Relaxed structures from a DFT study of these cases:
- a regular Si-Si bond with added 2 H near the interface of Si4O5N2 on Si(001)
- a regular Si-Si bond near the interface of Si4O5N2 on Si(001)

They can include metastable forms and reference structures, such as a clean host or a free molecule. Learned potentials proposed many of the starting structures, and made any amorphous part.

A periodic cell (H8N22O54Si154, charge +2), relaxed in r2SCAN:
238
Lattice="11.5491 0 0 0 11.5491 0 -0.5436 -0.5228 28.8671" pbc="T T T"
O 10.915 7.298 0.168
O 0.402 11.35 0.296
O 3.311 11.325 0.321
Si 10.309 11.42 0.493
Si 9.302 3.848 0.58
O 5.163 6.023 0.591
Si 4.952 11.25 0.628
Si 2.203 3.555 0.651
Si 4.579 7.532 0.652
Si 5.21 3.284 0.83
Si 9.469 7.447 1.007
Si 2.277 7.587 1.007
Si 1.852 11.35 1.114
Si 9.563 1.788 1.809
O 5.553 8.069 1.845
Si 5.478 5.237 2.037
Si 1.791 5.525 2.01
Si 9.551 9.583 1.953
Si 5.49 1.455 2.136
Si 1.84 1.824 2.228
Si 9.374 5.519 2.236
Si 5.534 9.661 2.288
Si 1.82 9.421 2.372
Si 7.587 1.719 3.26
Si 11.354 1.857 3.407
Si 7.387 5.608 3.42
Si 11.405 5.558 3.42
Si 7.618 9.653 3.385
Si 3.646 5.559 3.495
Si 11.339 9.455 3.505
Si 3.699 1.723 3.626
Si 3.687 9.565 3.737
Si 7.496 3.649 4.728
Si 7.496 7.613 4.7
Si 7.582 -0.067 4.815
Si 11.355 7.497 4.802
Si 11.361 11.446 4.778
Si 3.696 3.687 4.906
Si 11.378 3.704 4.851
Si 3.695 7.509 4.863
Si 3.64 11.447 5.049
Si 9.407 7.529 6.124
Si 9.475 -0.108 6.189
Si 1.744 3.683 6.228
Si 5.64 3.673 6.205
Si 9.414 3.702 6.153
Si 1.733 7.532 6.176
Si 5.636 7.554 6.173
Si 1.665 11.434 6.249
Si 5.657 11.424 6.217
Si 5.645 5.627 7.541
Si 9.415 5.63 7.53
Si 1.706 9.471 7.525
Si 5.613 9.474 7.542
Si 9.443 9.47 7.499
Si 1.721 1.783 7.605
Si 5.622 1.771 7.582
Si 9.451 1.797 7.56
Si 1.742 5.629 7.568
Si 3.678 1.758 8.911
Si 7.531 1.77 8.931
Si 11.36 1.783 8.947
Si 3.695 5.634 8.905
Si 7.529 5.631 8.939
Si 11.35 5.634 8.913
Si 3.645 9.492 8.86
Si 7.535 9.472 8.895
Si 11.354 9.48 8.892
Si 3.657 7.594 10.247
Si -0.182 -0.162 10.291
Si 3.658 -0.167 10.264
Si 7.521 -0.166 10.276
Si -0.182 3.701 10.282
Si 3.684 3.682 10.253
Si 7.514 3.692 10.272
Si -0.179 7.585 10.264
Si 7.523 7.571 10.285
Si 5.577 -0.167 11.622
Si 9.437 -0.161 11.643
Si 1.765 3.663 11.619
Si 5.591 3.698 11.633
Si 9.433 3.652 11.61
Si 1.742 7.561 11.645
Si 9.462 7.599 11.628
Si 5.569 7.653 11.617
Si 1.758 -0.171 11.659
Si 9.479 5.609 12.858
Si 5.509 5.698 12.883
Si 5.591 1.741 12.975
Si 9.413 1.747 13.015
Si 1.742 1.755 13.03
Si 1.75 5.586 12.956
Si 9.426 9.504 13.05
Si 1.801 9.47 13.059
Si 5.622 9.539 13.09
Si 7.509 5.785 14.052
Si -0.198 5.431 14.265
Si -0.212 1.678 14.377
Si 7.48 1.727 14.38
Si 3.698 1.784 14.364
Si 3.643 5.683 14.357
Si -0.171 9.449 14.354
Si 3.718 9.496 14.494
Si 7.551 9.645 14.512
Si 7.307 3.866 15.285
Si -0.161 7.401 15.486
Si 7.476 7.573 15.598
Si 3.681 3.732 15.713
Si -0.204 -0.231 15.805
Si 3.747 -0.075 15.811
Si 11.197 3.549 15.792
Si 3.751 7.548 15.869
Si 7.619 -0.004 16.063
Si 9.443 7.052 16.708
Si 9.022 3.852 16.761
Si 5.626 4.439 16.836
Si 1.671 7.198 16.896
Si 1.743 0.104 17.029
H 1.7 1.726 16.979
Si 1.72 3.437 16.978
Si 5.753 6.796 16.976
Si 5.585 -0.024 17.319
N 9.275 5.443 17.424
H 1.723 5.764 17.353
Si 9.675 -0.033 17.487
O 8.304 2.763 17.809
O 1.222 8.12 18.209
O 5.365 10.114 18.195
H 10.945 7.858 18.328
N 5.649 1.349 18.449
O 6.052 3.958 18.379
N 9.937 7.653 18.449
O 10.255 1.112 18.545
O 6.282 6.96 18.525
O 9.506 10.211 18.463
Si 6.9 2.593 18.638
O 1.994 3.587 18.567
Si 9.727 5.938 18.965
Si 1.851 -0.031 19.419
O 11.168 5.421 19.444
O 3.393 8.675 19.506
Si 9.37 8.988 19.5
Si 4.428 9.937 19.532
N 3.567 -0.104 19.612
Si 1.791 8.445 19.71
Si 4.557 1.31 19.83
Si 7.122 7.028 19.911
N 1.042 1.475 19.993
N 7.794 8.639 19.999
Si 10.855 1.328 20.06
O 7.417 2.304 20.129
Si 1.944 3.003 20.099
N 8.512 5.937 20.116
N 1.191 10.039 20.127
N 3.501 2.5 20.621
O 1.351 7.112 20.603
O 7.562 -0.326 20.785
Si 0.465 5.699 20.823
O 10.384 9.045 20.794
O 5.404 9.668 20.789
O 10.565 0.004 20.93
O 10.158 2.527 20.894
O 1.358 4.303 20.963
H 6.134 6.793 20.957
Si 7.002 9.731 21.072
Si -0.108 10.237 21.25
Si 7.072 1.163 21.254
N 5.391 1.128 21.366
Si 9.033 5.656 21.755
N 10.772 5.881 22.021
H 2.944 0.479 22.115
Si 3.911 1.58 22.125
O 8.626 4.161 22.206
Si 9.268 2.681 22.279
O 8.033 1.632 22.46
O 8.098 6.725 22.517
O 7.319 9.267 22.59
O 0.521 10.419 22.721
Si 7.23 7.819 23.333
O 5.644 7.436 23.363
O 10.203 2.464 23.561
O 3.973 2.042 23.674
Si 10.979 6.174 23.732
H 1.153 4.621 23.814
O 10.834 7.758 24.069
Si 1.014 10.921 24.224
H 7.079 4.373 24.337
N 0.871 5.457 24.312
O 3.235 8.105 24.334
O 2.528 -0.054 24.389
O 9.633 5.551 24.413
O 0.075 0.597 24.673
Si 4.711 7.516 24.693
N 7.85 7.753 24.918
Si 3.597 1.042 24.955
Si 10.484 1.696 24.963
N 0.887 9.501 25.149
N 7.112 4.958 25.16
Si 8.39 6.084 25.322
O 4.929 0.269 25.438
O 4.605 6.027 25.365
Si 10.914 8.768 25.354
O 9.799 9.931 25.414
Si 2.21 8.515 25.55
O 9.199 0.934 25.581
N 5.39 8.618 25.824
O 10.967 2.828 25.989
Si 1.36 5.556 25.977
Si 7.07 8.835 26.042
N 7.282 10.555 26.023
O 3.033 1.958 26.154
Si 5.736 5.145 26.165
O 1.809 7.088 26.203
Si 8.907 11.027 26.236
O 2.488 4.477 26.397
Si 5.948 -0.08 26.672
O 10.877 7.924 26.723
O 2.976 9.388 26.659
N 5.107 3.673 26.794
N 8.883 6.15 26.94
Si 3.412 3.298 27.029
N 0.018 5.269 27.021
Si 4.469 9.101 27.181
O 6.506 1.301 27.31
Si -0.387 3.634 27.371
O 6.301 6.04 27.407
Si 10.467 6.519 27.434
O 7.475 8.379 27.552
O 9.242 11.027 27.823
Si 6.094 2.758 27.931
Si 7.635 6.791 27.948
N 5.117 10.536 27.892
O 0.743 2.829 28.184
O 4.386 7.884 28.221
O 9.92 3.625 28.37
O 7.453 3.454 28.463
H 1.212 7.317 28.521
N 3.203 2.994 28.74

A periodic cell (H8N22O54Si154, charge +2), relaxed in r2SCAN:
238
Lattice="11.5491 0 0 0 11.5491 0 -0.5436 -0.5228 28.8671" pbc="T T T"
O 10.917 7.295 0.169
O 0.401 11.356 0.327
O 3.314 11.336 0.354
Si 10.303 11.426 0.492
Si 2.204 3.556 0.643
Si 9.301 3.851 0.564
O 5.159 6.024 0.603
Si 4.961 11.263 0.616
Si 4.588 7.539 0.651
Si 5.206 3.281 0.813
Si 9.469 7.449 0.993
Si 2.283 7.593 1.002
Si 1.852 11.358 1.128
Si 9.563 1.797 1.82
O 5.564 8.08 1.844
Si 5.481 5.235 2.039
Si 1.799 5.532 2.025
Si 9.548 9.581 1.963
Si 5.502 1.466 2.147
Si 9.383 5.524 2.233
Si 1.839 1.84 2.251
Si 5.541 9.665 2.3
Si 1.821 9.413 2.387
Si 7.595 1.727 3.271
Si 11.354 1.868 3.414
Si 7.398 5.608 3.418
Si 11.409 5.562 3.419
Si 7.623 9.663 3.399
Si 3.652 5.556 3.499
Si 11.336 9.471 3.509
Si 3.707 1.727 3.629
Si 3.686 9.569 3.744
Si 7.504 3.66 4.741
Si 7.505 7.617 4.705
Si 7.592 -0.057 4.83
Si 11.367 7.505 4.809
Si 11.369 11.454 4.795
Si 3.701 3.692 4.92
Si 11.383 3.716 4.865
Si 3.706 7.508 4.876
Si 3.652 11.447 5.062
Si 9.415 7.544 6.127
Si 5.668 -0.109 6.229
Si 9.482 -0.092 6.202
Si 1.751 3.693 6.235
Si 5.648 3.685 6.21
Si 9.423 3.715 6.161
Si 1.742 7.545 6.182
Si 5.647 7.564 6.179
Si 1.673 -0.101 6.26
Si 5.647 5.638 7.548
Si 9.431 5.643 7.534
Si 1.724 9.482 7.538
Si 5.625 9.488 7.548
Si 9.456 9.485 7.504
Si 1.733 1.797 7.616
Si 5.628 1.79 7.593
Si 9.466 1.814 7.57
Si 1.752 5.639 7.575
Si 3.687 1.774 8.922
Si 7.543 1.795 8.93
Si 7.541 5.648 8.933
Si 3.704 5.65 8.913
Si 11.362 5.651 8.921
Si 3.663 9.507 8.871
Si 7.547 9.495 8.898
Si 11.364 9.498 8.897
Si 11.371 1.8 8.956
Si -0.163 -0.144 10.294
Si 3.671 -0.149 10.273
Si 7.528 -0.134 10.27
Si -0.163 3.719 10.289
Si 3.689 3.7 10.261
Si 7.533 3.715 10.273
Si -0.161 7.601 10.267
Si 3.668 7.607 10.253
Si 7.539 7.587 10.27
Si 5.592 -0.135 11.629
Si 9.444 -0.125 11.63
Si 1.777 3.683 11.639
Si 5.608 3.713 11.627
Si 9.451 3.681 11.62
Si 9.47 7.62 11.621
Si 5.594 7.669 11.608
Si 1.771 -0.152 11.672
Si 1.756 7.584 11.657
Si 9.52 5.643 12.866
Si 5.531 5.712 12.864
Si 1.756 1.77 13.043
Si 5.585 1.774 12.992
Si 9.435 1.772 13.016
Si 1.769 5.614 12.965
Si 9.421 9.538 13.015
Si 1.812 9.49 13.073
Si 5.643 9.556 13.067
Si 7.532 5.787 14.045
Si -0.167 5.465 14.306
Si 3.682 5.686 14.343
Si -0.2 9.479 14.334
Si -0.201 1.704 14.397
Si 7.494 1.733 14.381
Si 3.698 1.808 14.408
Si 3.761 9.503 14.484
Si 7.563 9.641 14.506
Si 7.333 3.87 15.281
Si -0.159 7.457 15.493
Si 7.536 7.56 15.583
Si 3.646 3.773 15.725
Si -0.188 -0.208 15.787
Si 3.738 -0.079 15.812
Si -0.281 3.566 15.804
Si 3.796 7.534 15.838
Si 7.624 -0.009 16.057
H 1.743 9.482 16.686
Si 9.069 3.86 16.761
Si 5.634 4.446 16.808
Si 9.49 7.097 16.793
Si 1.692 7.987 16.793
Si 1.742 0.181 17.028
H 1.711 1.684 17.033
Si 5.8 6.806 16.961
Si 1.708 4.078 17.05
H 1.59 5.557 17.177
Si 5.577 -0.04 17.323
N 9.324 5.43 17.404
Si 9.695 -0.037 17.489
O 8.306 2.76 17.778
O 5.358 10.099 18.197
O 6.052 3.949 18.346
N 5.655 1.338 18.443
N 9.787 7.631 18.419
O 1.345 7.725 18.36
O 10.255 1.116 18.54
O 6.313 6.968 18.506
O 9.496 10.222 18.451
Si 6.907 2.591 18.622
O 2.023 3.546 18.559
Si 9.733 6.002 18.958
Si 1.849 -0.08 19.389
Si 9.4 8.932 19.433
O 11.158 5.437 19.47
N 3.569 -0.122 19.614
O 3.42 8.651 19.568
Si 4.436 9.922 19.555
Si 4.55 1.298 19.82
Si 1.819 8.344 19.775
Si 7.159 7.05 19.896
N 1.047 1.436 19.997
N 7.812 8.655 20.014
Si 10.869 1.299 20.059
O 7.419 2.307 20.118
Si 1.933 2.978 20.075
N 8.505 5.911 20.122
N 1.201 9.972 20.098
N 3.494 2.485 20.616
O 7.579 -0.316 20.799
Si 0.462 5.677 20.839
O 1.376 7.082 20.773
O 10.383 9.005 20.771
O 5.427 9.69 20.807
O 10.578 -0.035 20.913
O 10.157 2.49 20.902
H 6.154 6.818 20.934
O 1.336 4.262 20.969
Si 7.03 9.734 21.073
Si 7.07 1.165 21.245
Si -0.106 10.183 21.206
N 5.392 1.129 21.36
Si 9.022 5.628 21.737
N 10.755 5.842 22.041
H 2.953 0.461 22.12
Si 3.907 1.573 22.105
O 8.62 4.141 22.228
Si 9.264 2.664 22.271
O 8.019 1.631 22.466
O 8.106 6.684 22.559
O 7.33 9.262 22.606
O 0.524 10.377 22.696
Si 7.238 7.808 23.32
O 5.649 7.426 23.371
O 10.195 2.451 23.565
O 3.962 2.033 23.669
Si 10.967 6.151 23.726
H 1.265 4.718 23.754
O 10.806 7.737 24.077
Si 1.008 10.891 24.183
H 7.076 4.378 24.339
N 0.869 5.457 24.321
O 3.231 8.097 24.346
O 2.52 -0.078 24.391
O 9.655 5.524 24.471
O 0.066 0.561 24.656
Si 4.711 7.515 24.686
Si 3.586 1.028 24.931
Si 10.493 1.675 24.945
N 7.843 7.743 24.926
N 0.881 9.483 25.142
N 7.113 4.948 25.173
Si 8.39 6.079 25.32
Si 10.909 8.751 25.344
O 4.92 0.264 25.439
O 4.601 6.031 25.378
O 9.794 9.915 25.431
O 9.21 0.931 25.6
Si 2.201 8.505 25.552
N 5.386 8.621 25.825
O 10.996 2.795 25.988
Si 1.357 5.554 25.971
Si 7.069 8.83 26.034
N 7.283 10.552 26.031
O 3.035 1.942 26.152
Si 5.735 5.149 26.163
O 1.819 7.08 26.232
Si 8.909 11.021 26.232
O 2.482 4.471 26.411
Si 5.948 -0.08 26.657
O 10.879 7.918 26.729
O 2.963 9.382 26.671
N 5.102 3.673 26.795
Si 3.409 3.285 27.007
N 0.014 5.261 27.023
N 8.872 6.148 26.951
Si 4.462 9.104 27.169
O 6.507 1.297 27.312
Si -0.391 3.624 27.35
O 6.29 6.031 27.425
Si 10.46 6.513 27.426
O 7.459 8.382 27.558
O 9.241 11.023 27.832
Si 6.09 2.755 27.914
Si 7.625 6.795 27.941
N 5.109 10.542 27.891
O 0.724 2.828 28.205
O 4.391 7.901 28.233
O 9.905 3.604 28.344
O 7.434 3.455 28.483
H 1.208 7.328 28.523
N 3.198 2.984 28.736

A periodic cell (H8N22O54Si154), relaxed in r2SCAN:
238
Lattice="11.5491 0 0 0 11.5491 0 -0.5436 -0.5228 28.8671" pbc="T T T"
O 10.911 7.292 0.167
O 3.305 11.327 0.321
O 0.396 11.353 0.298
Si 10.301 11.417 0.497
Si 9.296 3.842 0.572
O 5.147 6.024 0.59
Si 4.947 11.25 0.624
Si 2.197 3.557 0.654
Si 4.57 7.535 0.652
Si 5.199 3.282 0.828
Si 9.466 7.449 1.006
Si 2.27 7.592 1.009
Si 1.847 11.354 1.117
Si 9.559 1.788 1.81
O 5.549 8.071 1.84
Si 5.469 5.237 2.035
Si 1.788 5.529 2.012
Si 9.55 9.582 1.958
Si 5.486 1.455 2.135
Si 1.836 1.828 2.231
Si 9.373 5.517 2.228
Si 5.531 9.664 2.286
Si 1.817 9.426 2.376
Si 7.583 1.723 3.262
Si 11.351 1.862 3.408
Si 7.385 5.61 3.414
Si 11.402 5.564 3.42
Si 7.614 9.657 3.387
Si 3.643 5.565 3.497
Si 11.337 9.46 3.51
Si 3.696 1.727 3.628
Si 3.686 9.572 3.738
Si 7.493 3.655 4.729
Si 7.495 7.615 4.7
Si 7.58 -0.061 4.817
Si 11.354 7.503 4.805
Si 11.36 11.453 4.781
Si 3.693 3.693 4.906
Si 11.377 3.71 4.851
Si 3.693 7.517 4.867
Si 3.639 11.453 5.052
Si 9.406 7.538 6.128
Si 5.656 -0.113 6.222
Si 9.475 -0.098 6.191
Si 1.742 3.692 6.23
Si 5.637 3.684 6.205
Si 9.414 3.711 6.153
Si 1.732 7.54 6.181
Si 5.635 7.562 6.176
Si 1.664 -0.106 6.252
Si 5.643 5.636 7.545
Si 9.418 5.637 7.534
Si 1.706 9.481 7.53
Si 5.614 9.486 7.544
Si 9.443 9.482 7.502
Si 1.72 1.794 7.608
Si 5.62 1.786 7.585
Si 9.454 1.808 7.561
Si 1.742 5.636 7.573
Si 3.676 1.771 8.916
Si 7.534 1.792 8.928
Si 3.694 5.644 8.911
Si 7.53 5.641 8.938
Si 11.352 5.643 8.922
Si 3.646 9.504 8.865
Si 7.536 9.491 8.898
Si 11.354 9.493 8.898
Si 11.361 1.796 8.953
Si 3.658 -0.154 10.27
Si -0.179 -0.148 10.298
Si 7.517 -0.137 10.272
Si -0.176 3.711 10.294
Si 3.683 3.693 10.261
Si 7.524 3.708 10.281
Si -0.176 7.597 10.271
Si 3.657 7.606 10.252
Si 7.529 7.585 10.276
Si 5.579 -0.138 11.626
Si 9.43 -0.127 11.637
Si 1.769 3.675 11.638
Si 5.597 3.707 11.631
Si 9.442 3.678 11.627
Si 9.46 7.613 11.627
Si 5.581 7.665 11.606
Si 1.762 -0.157 11.671
Si 1.745 7.575 11.656
Si 9.508 5.639 12.88
Si 5.527 5.71 12.867
Si 1.745 1.764 13.048
Si 5.575 1.765 12.997
Si 9.423 1.769 13.028
Si 1.759 5.603 12.971
Si 9.411 9.533 13.024
Si 1.798 9.483 13.073
Si 5.633 9.554 13.07
Si 7.519 5.784 14.046
Si -0.175 5.46 14.308
Si 3.677 5.678 14.34
Si -0.207 9.474 14.332
Si -0.209 1.701 14.398
Si 7.478 1.732 14.383
Si 3.69 1.802 14.409
Si 3.751 9.493 14.481
Si 7.55 9.634 14.508
Si 7.327 3.868 15.29
Si -0.171 7.454 15.5
Si 7.525 7.553 15.593
Si 3.638 3.768 15.729
Si -0.201 -0.213 15.791
Si 3.73 -0.088 15.811
Si -0.295 3.558 15.815
Si 3.783 7.525 15.838
Si 7.613 -0.014 16.061
H 1.74 9.471 16.709
Si 9.06 3.857 16.756
Si 5.622 4.44 16.809
Si 9.479 7.096 16.788
Si 1.683 7.974 16.792
Si 1.733 0.172 17.022
H 1.716 1.675 17.049
Si 1.697 4.069 17.043
Si 5.786 6.797 16.959
H 1.586 5.548 17.176
Si 5.569 -0.047 17.316
N 9.314 5.428 17.41
Si 9.678 -0.043 17.48
O 8.299 2.759 17.79
O 5.349 10.096 18.206
N 5.647 1.33 18.447
O 6.037 3.943 18.355
N 9.781 7.628 18.424
O 1.341 7.71 18.366
O 10.244 1.108 18.543
O 6.293 6.964 18.513
O 9.487 10.223 18.461
Si 6.897 2.588 18.62
O 2.011 3.548 18.564
Si 9.725 5.998 18.953
Si 1.838 -0.086 19.378
Si 9.392 8.928 19.431
O 11.148 5.432 19.478
N 3.557 -0.127 19.622
O 3.411 8.647 19.583
Si 4.426 9.919 19.558
Si 4.54 1.292 19.816
Si 1.809 8.337 19.774
Si 7.15 7.045 19.891
N 1.037 1.431 20
N 7.804 8.651 20.016
Si 10.858 1.293 20.054
O 7.405 2.304 20.121
Si 1.922 2.973 20.072
N 8.498 5.908 20.123
N 1.189 9.966 20.096
N 3.484 2.48 20.617
O 7.569 -0.321 20.805
Si 0.453 5.672 20.842
O 1.367 7.078 20.782
O 10.37 9.003 20.777
O 5.417 9.687 20.813
O 10.571 -0.036 20.919
O 10.147 2.484 20.903
H 6.155 6.813 20.938
O 1.327 4.257 20.976
Si 7.021 9.728 21.072
Si 7.058 1.162 21.244
Si -0.115 10.18 21.204
N 5.38 1.123 21.362
Si 9.014 5.625 21.735
N 10.747 5.836 22.044
H 2.939 0.456 22.122
Si 3.894 1.567 22.103
O 8.614 4.137 22.229
Si 9.254 2.658 22.271
O 8.007 1.628 22.466
O 8.1 6.678 22.562
O 7.321 9.256 22.607
O 0.519 10.375 22.695
Si 7.231 7.802 23.322
O 5.642 7.419 23.37
O 10.183 2.443 23.566
O 3.95 2.03 23.665
Si 10.957 6.147 23.728
H 1.249 4.708 23.754
O 10.798 7.734 24.073
Si 1.002 10.888 24.183
H 7.073 4.372 24.341
N 0.861 5.452 24.319
O 3.226 8.087 24.339
O 2.511 -0.077 24.392
O 9.645 5.522 24.471
O 0.059 0.558 24.654
Si 4.706 7.507 24.689
Si 3.579 1.029 24.935
N 7.835 7.74 24.925
Si 10.484 1.671 24.95
N 0.875 9.477 25.136
N 7.106 4.945 25.173
Si 8.382 6.077 25.326
Si 10.901 8.747 25.344
O 4.915 0.261 25.432
O 4.597 6.023 25.375
O 9.788 9.912 25.427
Si 2.197 8.499 25.548
O 9.202 0.922 25.599
N 5.378 8.615 25.822
O 10.987 2.793 25.986
Si 1.35 5.546 25.973
Si 7.059 8.826 26.037
N 7.273 10.548 26.025
O 3.029 1.944 26.149
Si 5.73 5.14 26.169
O 1.812 7.074 26.222
Si 8.9 11.014 26.239
O 2.478 4.466 26.401
Si 5.936 -0.085 26.661
O 10.874 7.911 26.723
O 2.96 9.38 26.657
N 5.097 3.667 26.795
Si 3.403 3.284 27.021
N 0.006 5.256 27.018
N 8.866 6.148 26.952
Si 4.455 9.1 27.174
O 6.494 1.295 27.306
Si -0.395 3.618 27.357
O 6.29 6.032 27.418
Si 10.456 6.508 27.431
O 7.453 8.378 27.555
O 9.228 11.012 27.831
Si 6.082 2.751 27.929
N 5.103 10.535 27.886
Si 7.622 6.792 27.952
O 0.728 2.826 28.197
O 4.376 7.887 28.221
O 9.898 3.602 28.34
O 7.437 3.447 28.471
H 1.205 7.322 28.524
N 3.193 2.986 28.736

A periodic cell (H8N22O54Si154, charge +1, net moment 1 μB), relaxed in r2SCAN:
238
Lattice="11.5491 0 0 0 11.5491 0 -0.5436 -0.5228 28.8671" pbc="T T T"
O 10.913 7.303 0.169
O 3.309 11.326 0.318
O 0.399 11.351 0.293
Si 10.305 11.423 0.491
Si 2.201 3.557 0.642
Si 9.3 3.852 0.583
O 5.159 6.026 0.589
Si 4.95 11.252 0.626
Si 4.577 7.535 0.651
Si 5.21 3.288 0.827
Si 9.466 7.451 1.007
Si 2.275 7.591 1.007
Si 1.85 11.352 1.112
Si 9.56 1.79 1.809
O 5.552 8.073 1.842
Si 5.474 5.24 2.037
Si 1.788 5.526 2.006
Si 9.548 9.587 1.955
Si 5.488 1.458 2.133
Si 1.836 1.828 2.222
Si 9.368 5.524 2.237
Si 5.531 9.665 2.288
Si 1.818 9.425 2.372
Si 7.584 1.722 3.261
Si 11.353 1.86 3.405
Si 7.382 5.612 3.422
Si 11.402 5.561 3.418
Si 7.614 9.658 3.388
Si 3.641 5.561 3.494
Si 11.336 9.459 3.506
Si 3.694 1.726 3.622
Si 3.684 9.569 3.737
Si 7.492 3.652 4.73
Si 7.492 7.616 4.703
Si 7.579 -0.062 4.818
Si 11.376 3.706 4.849
Si 11.353 7.5 4.802
Si 11.359 11.451 4.779
Si 3.692 3.689 4.904
Si 3.691 7.512 4.864
Si 3.636 11.452 5.047
Si 9.405 7.532 6.127
Si 9.473 -0.103 6.191
Si 1.741 3.686 6.228
Si 5.635 3.676 6.205
Si 9.413 3.704 6.152
Si 1.73 7.535 6.179
Si 5.631 7.557 6.177
Si 5.652 11.431 6.219
Si 1.663 -0.11 6.25
Si 5.641 5.627 7.543
Si 9.415 5.63 7.531
Si 1.704 9.476 7.527
Si 5.608 9.481 7.542
Si 9.441 9.475 7.5
Si 1.718 1.788 7.608
Si 5.617 1.777 7.586
Si 9.45 1.803 7.564
Si 1.74 5.63 7.57
Si 3.673 1.764 8.918
Si 7.529 1.777 8.932
Si 3.692 5.636 8.909
Si 7.528 5.627 8.937
Si 11.349 5.635 8.917
Si 3.642 9.498 8.864
Si 7.532 9.479 8.893
Si 11.352 9.486 8.894
Si 11.358 1.789 8.953
Si 3.652 7.598 10.248
Si -0.181 -0.157 10.296
Si 3.654 -0.162 10.271
Si 7.52 -0.157 10.276
Si -0.181 3.705 10.292
Si 3.68 3.688 10.263
Si 7.514 3.694 10.283
Si -0.18 7.589 10.265
Si 7.52 7.571 10.271
Si 5.578 -0.159 11.623
Si 9.435 -0.154 11.645
Si 1.764 3.67 11.636
Si 5.589 3.7 11.643
Si 9.435 3.651 11.623
Si 9.453 7.597 11.615
Si 5.573 7.651 11.605
Si 1.756 -0.164 11.671
Si 1.74 7.57 11.651
Si 9.482 5.619 12.86
Si 5.502 5.708 12.886
Si 5.58 1.742 12.989
Si 9.43 1.744 13.033
Si 1.744 1.761 13.046
Si 1.746 5.6 12.967
Si 9.421 9.499 13.033
Si 1.799 9.476 13.07
Si 5.626 9.535 13.072
Si 7.507 5.788 14.048
Si -0.206 5.447 14.278
Si -0.192 9.46 14.347
Si -0.2 1.688 14.41
Si 7.481 1.732 14.378
Si 3.694 1.803 14.393
Si 3.643 5.704 14.368
Si 3.739 9.514 14.485
Si 7.551 9.643 14.499
Si 7.308 3.871 15.286
Si -0.15 7.422 15.491
Si 7.479 7.574 15.597
Si 3.642 3.764 15.721
Si -0.169 -0.245 15.813
Si 3.731 -0.078 15.819
Si 11.233 3.577 15.803
Si 3.745 7.58 15.87
Si 7.622 -0.007 16.055
Si 9.041 3.854 16.746
Si 9.453 7.058 16.705
Si 5.611 4.439 16.821
Si 1.675 7.217 16.92
H 1.743 1.767 17.01
Si 1.728 3.294 17.005
Si 5.745 6.797 16.964
Si 1.774 11.195 17.048
Si 5.581 -0.034 17.305
N 9.28 5.448 17.42
H 1.751 5.803 17.379
Si 9.69 -0.042 17.468
O 8.306 2.77 17.795
O 5.372 10.105 18.192
H 10.955 7.853 18.338
O 1.194 8.083 18.262
N 5.654 1.342 18.439
O 6.047 3.956 18.366
O 10.239 1.111 18.532
O 6.283 6.957 18.516
N 9.943 7.652 18.453
O 9.509 10.21 18.459
Si 6.901 2.594 18.619
O 1.988 3.671 18.585
Si 9.733 5.939 18.96
Si 1.852 -0.066 19.379
O 11.167 5.419 19.456
O 3.395 8.661 19.517
Si 9.375 8.989 19.495
Si 4.424 9.929 19.522
N 3.571 -0.111 19.608
Si 1.792 8.432 19.739
Si 4.555 1.304 19.813
N 1.052 1.465 19.948
Si 7.125 7.027 19.897
Si 10.871 1.325 20.032
N 7.798 8.636 19.992
O 7.42 2.305 20.114
Si 1.944 3.007 20.073
N 8.514 5.935 20.113
N 1.209 10.022 20.178
N 3.501 2.496 20.609
O 1.365 7.095 20.645
O 7.564 -0.33 20.778
Si 0.474 5.684 20.829
O 10.374 9.052 20.802
O 5.404 9.662 20.782
O 10.577 0.009 20.916
O 10.173 2.522 20.879
O 1.348 4.281 20.991
H 6.143 6.793 20.951
Si 7 9.726 21.057
Si 7.073 1.162 21.235
Si -0.109 10.24 21.256
N 5.394 1.128 21.356
Si 9.035 5.649 21.744
N 10.77 5.877 22.026
H 2.946 0.474 22.11
Si 3.91 1.579 22.104
O 8.638 4.152 22.203
Si 9.28 2.67 22.257
O 8.041 1.626 22.441
O 8.098 6.705 22.528
O 7.32 9.258 22.58
O 0.478 10.436 22.748
Si 7.231 7.813 23.323
O 5.644 7.432 23.363
O 10.208 2.447 23.55
O 3.972 2.04 23.661
Si 10.978 6.171 23.728
H 1.199 4.66 23.788
O 10.83 7.755 24.074
Si 1.005 10.928 24.233
H 7.083 4.376 24.336
N 0.871 5.46 24.314
O 3.233 8.104 24.337
O 2.523 -0.053 24.389
O 9.642 5.548 24.429
O 0.082 0.605 24.718
Si 4.71 7.516 24.69
Si 3.596 1.045 24.939
N 7.848 7.753 24.914
Si 10.477 1.7 24.962
N 7.114 4.959 25.16
N 0.886 9.502 25.156
Si 8.392 6.087 25.32
O 4.925 0.27 25.433
O 4.605 6.029 25.366
Si 10.913 8.769 25.353
O 9.797 9.932 25.415
O 9.19 0.936 25.577
Si 2.209 8.517 25.551
N 5.389 8.619 25.822
O 10.935 2.843 25.99
Si 1.36 5.559 25.975
Si 7.069 8.835 26.035
N 7.279 10.556 26.019
O 3.037 1.964 26.143
Si 5.738 5.148 26.163
O 1.812 7.091 26.21
Si 8.903 11.029 26.232
O 2.49 4.482 26.398
Si 5.944 -0.079 26.665
O 10.875 7.93 26.726
O 2.977 9.39 26.659
N 5.108 3.676 26.792
N 8.881 6.154 26.941
Si 3.413 3.299 27.022
N 0.018 5.276 27.021
Si 4.469 9.103 27.178
O 6.502 1.301 27.306
Si -0.393 3.642 27.37
O 6.301 6.041 27.407
Si 10.465 6.524 27.434
O 7.472 8.383 27.547
O 9.238 11.031 27.821
Si 6.095 2.76 27.928
Si 7.634 6.796 27.947
N 5.116 10.538 27.889
O 0.745 2.832 28.17
O 4.386 7.885 28.218
O 9.929 3.638 28.388
O 7.46 3.451 28.454
H 1.212 7.322 28.521
N 3.203 2.994 28.733
